Relaxed structures from a DFT study of SbBr3 adsorbed on hydroxylated α-Al2O3(0001), with 15.3 bridging OH per nm²

They can include metastable forms and reference structures, such as a clean host or a free molecule. Learned potentials proposed many of the starting structures, and made any amorphous part.

The free adsorbate (3 Br and 1 Sb atoms), relaxed in r2SCAN+rVV10:
4
pbc="F F F"
Sb -0.575 -0.144 0.688
Br 1.573 1.06 1.132
Br -1.352 1.195 -1.275
Br 0.354 -2.111 -0.545

A slab (49 Al, 3 Br, 21 H, 84 O and 1 Sb atoms), relaxed in r2SCAN+rVV10 with the first 35 atoms held:
158
Lattice="12.5758 0 0 -6.2879 10.891 0 0 0 28" pbc="T T F"
Al 0.001 0 5
Al 8.085 1.556 5
Al 3.594 3.112 5
Al -0.897 4.668 5
Al 7.187 6.224 5
Al 2.696 7.78 5
Al -1.796 9.335 5
O 11.002 0.59 5.137
O 1.299 1.069 5.137
O 3.871 1.453 5.137
O 6.511 2.146 5.137
O 9.383 2.625 5.137
O -0.621 3.009 5.137
O 2.019 3.702 5.137
O 4.892 4.181 5.137
O 7.464 4.565 5.137
O -2.472 5.258 5.137
O 0.401 5.737 5.137
O 2.972 6.121 5.137
O 5.612 6.814 5.137
O -4.091 7.293 5.137
O -1.519 7.677 5.137
O 1.121 8.369 5.137
O 3.994 8.848 5.137
O 6.565 9.233 5.137
O -3.37 9.925 5.137
O -0.498 10.404 5.137
O 2.074 10.789 5.137
Al 5.391 1.038 6.002
Al 0.899 2.594 6.002
Al 8.984 4.149 6.002
Al 4.492 5.705 6.002
Al 0.001 7.261 6.002
Al -4.49 8.817 6.002
Al 3.594 10.373 6.002
Al 2.695 0.521 6.276
Al 10.778 2.077 6.281
Al 6.291 3.631 6.282
Al 1.797 5.189 6.282
Al -2.695 6.739 6.282
Al 5.389 8.296 6.283
Al 0.902 9.854 6.281
O 4.275 0.065 7.277
O 6.79 0.555 7.279
O 9.601 0.929 7.28
O -0.217 1.624 7.275
O 2.297 2.116 7.277
O 5.107 2.489 7.272
O 7.875 3.174 7.279
O 10.384 3.671 7.277
O 0.611 4.047 7.279
O 3.375 4.737 7.277
O 5.89 5.227 7.28
O 8.699 5.6 7.279
O -1.116 6.293 7.282
O 1.398 6.786 7.28
O 4.21 7.157 7.282
O 6.97 7.842 7.285
O -3.095 8.339 7.28
O -0.283 8.715 7.279
O 2.481 9.399 7.284
O 4.996 9.888 7.28
O -4.778 10.265 7.28
Al 12.567 0.002 8.136
Al 3.597 3.121 8.143
Al -1.792 9.334 8.133
Al 8.094 1.553 8.157
Al -0.903 4.671 8.159
Al 7.188 6.213 8.16
Al 2.698 7.779 8.161
Al 5.409 1.044 8.601
Al 0.885 2.614 8.602
Al 8.984 4.139 8.619
Al 4.491 5.71 8.62
Al 0.001 7.263 8.617
Al -4.501 8.796 8.603
Al 3.59 10.368 8.625
O 1.104 0.957 9.438
O 3.876 1.68 9.437
O 6.709 2.036 9.445
O 8.359 0.117 9.473
O 11.2 0.471 9.462
O 9.215 2.509 9.473
O -0.622 3.231 9.469
O 2.201 3.595 9.462
O 4.705 4.069 9.456
O 7.462 4.776 9.465
O -2.288 5.142 9.468
O 0.212 5.633 9.466
O 2.967 6.351 9.462
O 5.797 6.697 9.483
O 8.292 7.177 9.469
O -1.531 7.906 9.461
O 1.296 8.267 9.475
O 3.814 8.742 9.479
O 6.581 9.435 9.495
O -3.19 9.832 9.455
O -0.698 10.305 9.478
Al 2.694 0.565 10.252
Al 10.8 2.065 10.415
Al 6.29 3.601 10.404
Al 1.8 5.203 10.396
Al -2.704 6.731 10.391
Al 5.385 8.274 10.439
Al 0.903 9.858 10.431
Al 8.079 1.568 10.729
Al 3.59 3.159 10.723
Al -0.91 4.686 10.735
Al 7.157 6.192 10.735
Al 2.666 7.811 10.736
Al -1.797 9.344 10.688
Al 6.283 10.867 10.7
O 5.099 2.626 11.527
O -3.021 8.291 11.538
H -4.306 9.562 11.536
O 4.053 0.029 11.636
O 6.902 0.466 11.564
O 9.616 1.093 11.587
O -0.329 1.524 11.553
O 2.426 1.989 11.564
H 1.507 2.334 11.588
O 7.664 3.079 11.62
O -2.028 3.546 11.615
O 0.641 4.223 11.576
O 3.162 4.66 11.617
O 6.015 5.065 11.586
O 8.711 5.778 11.575
O -1.341 6.222 11.613
O 1.527 6.682 11.599
O 4.188 7.321 11.584
O -0.308 8.903 11.592
O 2.257 9.323 11.634
O 5.189 9.766 11.617
O -4.668 10.471 11.614
H 4.83 0.634 11.663
H 8.406 3.704 11.663
H 3.918 5.269 11.674
H -0.594 6.84 11.675
O 6.693 7.651 11.688
H 2.984 9.964 11.692
H 7.421 8.14 12.069
H 6.984 0.363 12.516
H 9.705 1.297 12.52
H -0.458 1.397 12.513
H 5.271 2.615 12.479
H -1.742 3.359 12.512
H 0.785 4.476 12.489
H 6.277 4.8 12.47
H 8.905 5.949 12.497
H 1.867 6.436 12.463
H 4.374 7.54 12.497
H -2.811 8.135 12.473
H -0.163 9.103 12.519
H 5.416 9.667 12.548
Sb 2.718 0.491 13.495
Br -0.018 0.585 14.534
Br 5.188 1.303 14.506
Br -3.268 8.989 14.552

A slab (49 Al, 3 Br, 21 H, 84 O and 1 Sb atoms), relaxed in r2SCAN+rVV10 with the first 35 atoms held:
158
Lattice="12.5758 0 0 -6.2879 10.891 0 0 0 28" pbc="T T F"
Al 0.001 0 5
Al 8.085 1.556 5
Al 3.594 3.112 5
Al -0.897 4.668 5
Al 7.187 6.224 5
Al 2.696 7.78 5
Al -1.796 9.335 5
O 11.002 0.59 5.137
O 1.299 1.069 5.137
O 3.871 1.453 5.137
O 6.511 2.146 5.137
O 9.383 2.625 5.137
O -0.621 3.009 5.137
O 2.019 3.702 5.137
O 4.892 4.181 5.137
O 7.464 4.565 5.137
O -2.472 5.258 5.137
O 0.401 5.737 5.137
O 2.972 6.121 5.137
O 5.612 6.814 5.137
O -4.091 7.293 5.137
O -1.519 7.677 5.137
O 1.121 8.369 5.137
O 3.994 8.848 5.137
O 6.565 9.233 5.137
O -3.37 9.925 5.137
O -0.498 10.404 5.137
O 2.074 10.789 5.137
Al 5.391 1.038 6.002
Al 0.899 2.594 6.002
Al 8.984 4.149 6.002
Al 4.492 5.705 6.002
Al 0.001 7.261 6.002
Al -4.49 8.817 6.002
Al 3.594 10.373 6.002
Al 2.696 0.519 6.282
Al 10.78 2.075 6.281
Al 6.289 3.632 6.283
Al 1.797 5.186 6.282
Al -2.695 6.742 6.282
Al 5.392 8.298 6.283
Al 0.899 9.856 6.281
O 4.278 0.067 7.28
O 6.788 0.56 7.279
O 9.599 0.933 7.277
O -0.214 1.619 7.28
O 2.298 2.115 7.278
O 5.105 2.49 7.281
O 7.868 3.177 7.282
O 10.382 3.67 7.276
O 0.613 4.046 7.278
O 3.375 4.736 7.282
O 5.889 5.227 7.279
O 8.699 5.599 7.279
O -1.114 6.289 7.281
O 1.398 6.784 7.283
O 4.205 7.155 7.281
O 6.971 7.844 7.281
O -3.089 8.338 7.281
O -0.283 8.714 7.282
O 2.478 9.401 7.281
O 4.994 9.893 7.277
O -4.771 10.266 7.28
Al -0.901 4.665 8.148
Al 2.696 7.782 8.148
Al -1.796 9.339 8.149
Al 8.087 1.555 8.154
Al 3.592 3.112 8.154
Al 7.187 6.222 8.155
Al -6.283 10.886 8.152
Al 5.388 1.046 8.612
Al 0.896 2.589 8.611
Al 8.975 4.149 8.613
Al 4.487 5.706 8.615
Al 0 7.262 8.609
Al -4.486 8.815 8.618
Al 3.596 10.375 8.609
O 8.367 0.13 9.456
O 11.191 0.47 9.465
O 1.114 0.957 9.463
O 3.866 1.671 9.468
O 6.695 2.037 9.472
O 9.202 2.519 9.464
O -0.625 3.225 9.46
O 2.2 3.594 9.459
O 4.698 4.077 9.468
O 7.457 4.788 9.465
O -2.291 5.14 9.466
O 0.206 5.633 9.472
O 2.959 6.351 9.473
O 5.793 6.701 9.469
O 8.3 7.181 9.465
O -1.512 7.889 9.469
O 1.298 8.268 9.478
O 3.813 8.742 9.46
O 6.568 9.451 9.464
O -3.17 9.816 9.47
O -0.68 10.307 9.475
Al 2.69 0.516 10.393
Al 10.786 2.056 10.39
Al 6.284 3.632 10.401
Al 1.786 5.186 10.378
Al -2.694 6.731 10.398
Al 5.397 8.293 10.392
Al 0.912 9.891 10.388
Al 12.564 0.01 10.727
Al 8.076 1.6 10.729
Al 3.562 3.141 10.727
Al -0.937 4.649 10.716
Al 7.164 6.24 10.729
Al 2.687 7.817 10.712
Al -1.78 9.326 10.712
H 4.834 0.645 11.549
O 6.962 0.473 11.618
O 9.612 1.089 11.563
O -0.415 1.533 11.622
O 2.436 2.001 11.587
H 0.348 2.135 11.642
O 5.106 2.658 11.557
O 7.663 3.114 11.626
O 10.521 3.527 11.603
O 0.621 4.228 11.556
O 3.143 4.677 11.619
O 6.024 5.118 11.604
O 8.704 5.768 11.572
O -1.35 6.148 11.649
O 1.486 6.735 11.621
O 4.204 7.322 11.572
O 6.763 7.763 11.626
O -2.928 8.222 11.569
H 7.511 8.383 11.648
O 2.295 9.341 11.607
O 5.145 9.775 11.607
H 3.055 9.948 11.636
O -4.752 10.433 11.565
O -2.172 10.879 11.641
H 8.404 3.741 11.655
H 3.902 5.285 11.655
H -0.518 6.631 11.7
O -0.249 9 11.651
H 0.183 8.161 11.844
H 7.382 0.083 12.391
H 9.783 1.321 12.475
H 2.722 1.814 12.487
H 5.229 2.835 12.491
H -1.693 3.266 12.452
H 0.819 4.371 12.48
H 6.36 4.843 12.46
H 8.88 5.988 12.487
H 1.852 6.45 12.464
H 4.371 7.571 12.481
H -2.735 8.029 12.489
H 5.509 9.507 12.455
H -4.589 10.603 12.495
Sb -1.274 10.55 14.172
Br 3.97 1.941 14.713
Br -3.386 9.217 14.694
Br -0.218 10.211 16.475
